Relaxed structures from a DFT study of Ge on Cu's site in Cu (Fm-3m)

They can include metastable forms and reference structures, such as a clean host or a free molecule. Learned potentials proposed many of the starting structures, and made any amorphous part.

A periodic cell (Cu215Ge), relaxed in r2SCAN:
216
Lattice="0 10.7276 10.7276 10.7276 0 10.7276 10.7276 10.7276 0" pbc="T T T"
Ge 0 0 0
Cu 1.806 1.806 0
Cu 3.581 3.581 0
Cu 5.364 5.364 0
Cu 7.147 7.147 0
Cu 8.921 8.921 0
Cu 1.806 0 1.806
Cu 0 1.806 1.806
Cu 3.582 1.792 1.792
Cu 1.792 3.582 1.792
Cu 5.366 3.578 1.79
Cu 3.578 5.366 1.79
Cu 7.15 5.362 1.79
Cu 5.362 7.15 1.79
Cu 8.935 7.146 1.792
Cu 7.146 8.935 1.792
Cu 10.728 8.921 1.806
Cu 8.921 10.728 1.806
Cu 3.581 0 3.581
Cu 1.792 1.792 3.582
Cu 5.366 1.79 3.578
Cu 0 3.581 3.581
Cu 3.579 3.579 3.579
Cu 7.151 3.576 3.576
Cu 1.79 5.366 3.578
Cu 5.364 5.364 3.577
Cu 8.938 5.362 3.578
Cu 7.148 7.148 3.579
Cu 10.728 7.147 3.581
Cu 3.576 7.151 3.576
Cu 5.362 8.938 3.578
Cu 8.935 8.935 3.582
Cu 7.147 10.728 3.581
Cu 10.728 10.728 3.597
Cu 5.364 0 5.364
Cu 3.578 1.79 5.366
Cu 7.15 1.79 5.362
Cu 1.79 3.578 5.366
Cu 5.364 3.577 5.364
Cu 8.938 3.578 5.362
Cu 0 5.364 5.364
Cu 3.577 5.364 5.364
Cu 7.15 5.364 5.364
Cu 10.728 5.364 5.364
Cu 1.79 7.15 5.362
Cu 8.938 7.15 5.366
Cu 12.517 7.15 5.366
Cu 5.364 7.15 5.364
Cu 3.578 8.938 5.362
Cu 7.15 8.938 5.366
Cu 10.728 8.936 5.368
Cu 14.306 8.938 5.366
Cu 5.364 10.728 5.364
Cu 8.936 10.728 5.368
Cu 12.519 10.728 5.368
Cu 7.15 12.517 5.366
Cu 10.728 12.519 5.368
Cu 8.938 14.306 5.366
Cu 7.147 0 7.147
Cu 5.362 1.79 7.15
Cu 8.935 1.792 7.146
Cu 7.148 3.579 7.148
Cu 10.728 3.581 7.147
Cu 1.79 5.362 7.15
Cu 8.938 5.366 7.15
Cu 12.517 5.366 7.15
Cu 0 7.147 7.147
Cu 3.579 7.148 7.148
Cu 1.792 8.935 7.146
Cu 5.366 8.938 7.15
Cu 16.09 8.938 7.15
Cu 3.581 10.728 7.147
Cu 5.366 12.517 7.15
Cu 8.938 16.09 7.15
Cu 3.576 3.576 7.151
Cu 5.364 5.364 7.15
Cu 7.151 7.151 7.151
Cu 10.728 7.152 7.152
Cu 14.304 7.151 7.151
Cu 8.939 8.939 7.152
Cu 12.516 8.939 7.152
Cu 7.152 10.728 7.152
Cu 10.728 10.728 7.152
Cu 14.304 10.728 7.152
Cu 8.939 12.516 7.152
Cu 12.516 12.516 7.152
Cu 7.151 14.304 7.151
Cu 10.728 14.304 7.152
Cu 8.921 0 8.921
Cu 7.146 1.792 8.935
Cu 10.728 1.806 8.921
Cu 5.362 3.578 8.938
Cu 8.935 3.582 8.935
Cu 3.578 5.362 8.938
Cu 7.15 5.366 8.938
Cu 10.728 5.368 8.936
Cu 14.306 5.366 8.938
Cu 1.792 7.146 8.935
Cu 5.366 7.15 8.938
Cu 16.09 7.15 8.938
Cu 8.939 7.152 8.939
Cu 12.516 7.152 8.939
Cu 0 8.921 8.921
Cu 3.582 8.935 8.935
Cu 7.152 8.939 8.939
Cu 10.728 8.94 8.94
Cu 14.303 8.939 8.939
Cu 1.806 10.728 8.921
Cu 5.368 10.728 8.936
Cu 8.94 10.728 8.94
Cu 12.515 10.728 8.94
Cu 16.088 10.728 8.936
Cu 7.152 12.516 8.939
Cu 10.728 12.515 8.94
Cu 14.303 12.516 8.939
Cu 5.366 14.306 8.938
Cu 8.939 14.303 8.939
Cu 12.516 14.303 8.939
Cu 7.15 16.09 8.938
Cu 10.728 16.088 8.936
Cu 8.921 1.806 10.728
Cu 7.147 3.581 10.728
Cu 10.728 3.597 10.728
Cu 5.364 5.364 10.728
Cu 8.936 5.368 10.728
Cu 12.519 5.368 10.728
Cu 3.581 7.147 10.728
Cu 7.152 7.152 10.728
Cu 10.728 7.152 10.728
Cu 14.304 7.152 10.728
Cu 1.806 8.921 10.728
Cu 5.368 8.936 10.728
Cu 8.94 8.94 10.728
Cu 12.515 8.94 10.728
Cu 16.088 8.936 10.728
Cu 3.597 10.728 10.728
Cu 7.152 10.728 10.728
Cu 10.728 10.728 10.728
Cu 14.303 10.728 10.728
Cu 17.858 10.728 10.728
Cu 5.368 12.519 10.728
Cu 8.94 12.515 10.728
Cu 12.515 12.515 10.728
Cu 16.088 12.519 10.728
Cu 7.152 14.304 10.728
Cu 10.728 14.303 10.728
Cu 14.304 14.304 10.728
Cu 8.936 16.088 10.728
Cu 12.519 16.088 10.728
Cu 10.728 17.858 10.728
Cu 7.15 5.366 12.517
Cu 10.728 5.368 12.519
Cu 5.366 7.15 12.517
Cu 8.939 7.152 12.516
Cu 12.516 7.152 12.516
Cu 7.152 8.939 12.516
Cu 10.728 8.94 12.515
Cu 14.303 8.939 12.516
Cu 5.368 10.728 12.519
Cu 8.94 10.728 12.515
Cu 12.515 10.728 12.515
Cu 16.088 10.728 12.519
Cu 7.152 12.516 12.516
Cu 10.728 12.515 12.515
Cu 14.303 12.516 12.516
Cu 17.873 12.52 12.52
Cu 8.939 14.303 12.516
Cu 12.516 14.303 12.516
Cu 16.09 14.306 12.517
Cu 19.663 14.31 12.52
Cu 10.728 16.088 12.519
Cu 14.306 16.09 12.517
Cu 12.52 17.873 12.52
Cu 14.31 19.663 12.52
Cu 8.938 5.366 14.306
Cu 7.151 7.151 14.304
Cu 10.728 7.152 14.304
Cu 5.366 8.938 14.306
Cu 8.939 8.939 14.303
Cu 12.516 8.939 14.303
Cu 7.152 10.728 14.304
Cu 10.728 10.728 14.303
Cu 14.304 10.728 14.304
Cu 8.939 12.516 14.303
Cu 12.516 12.516 14.303
Cu 16.09 12.517 14.306
Cu 19.663 12.52 14.31
Cu 10.728 14.304 14.304
Cu 14.304 14.304 14.304
Cu 17.876 14.307 14.307
Cu 12.517 16.09 14.306
Cu 16.091 16.091 14.305
Cu 14.307 17.876 14.307
Cu 12.52 19.663 14.31
Cu 8.938 7.15 16.09
Cu 7.15 8.938 16.09
Cu 10.728 8.936 16.088
Cu 8.936 10.728 16.088
Cu 12.519 10.728 16.088
Cu 10.728 12.519 16.088
Cu 14.306 12.517 16.09
Cu 12.517 14.306 16.09
Cu 16.091 14.305 16.091
Cu 14.305 16.091 16.091
Cu 17.878 16.091 16.091
Cu 16.091 17.878 16.091
Cu 10.728 10.728 17.858
Cu 12.52 12.52 17.873
Cu 14.307 14.307 17.876
Cu 16.091 16.091 17.878
Cu 17.876 17.876 17.876
Cu 19.663 19.663 17.873
Cu 14.31 12.52 19.663
Cu 12.52 14.31 19.663
Cu 19.663 17.873 19.663
Cu 17.873 19.663 19.663
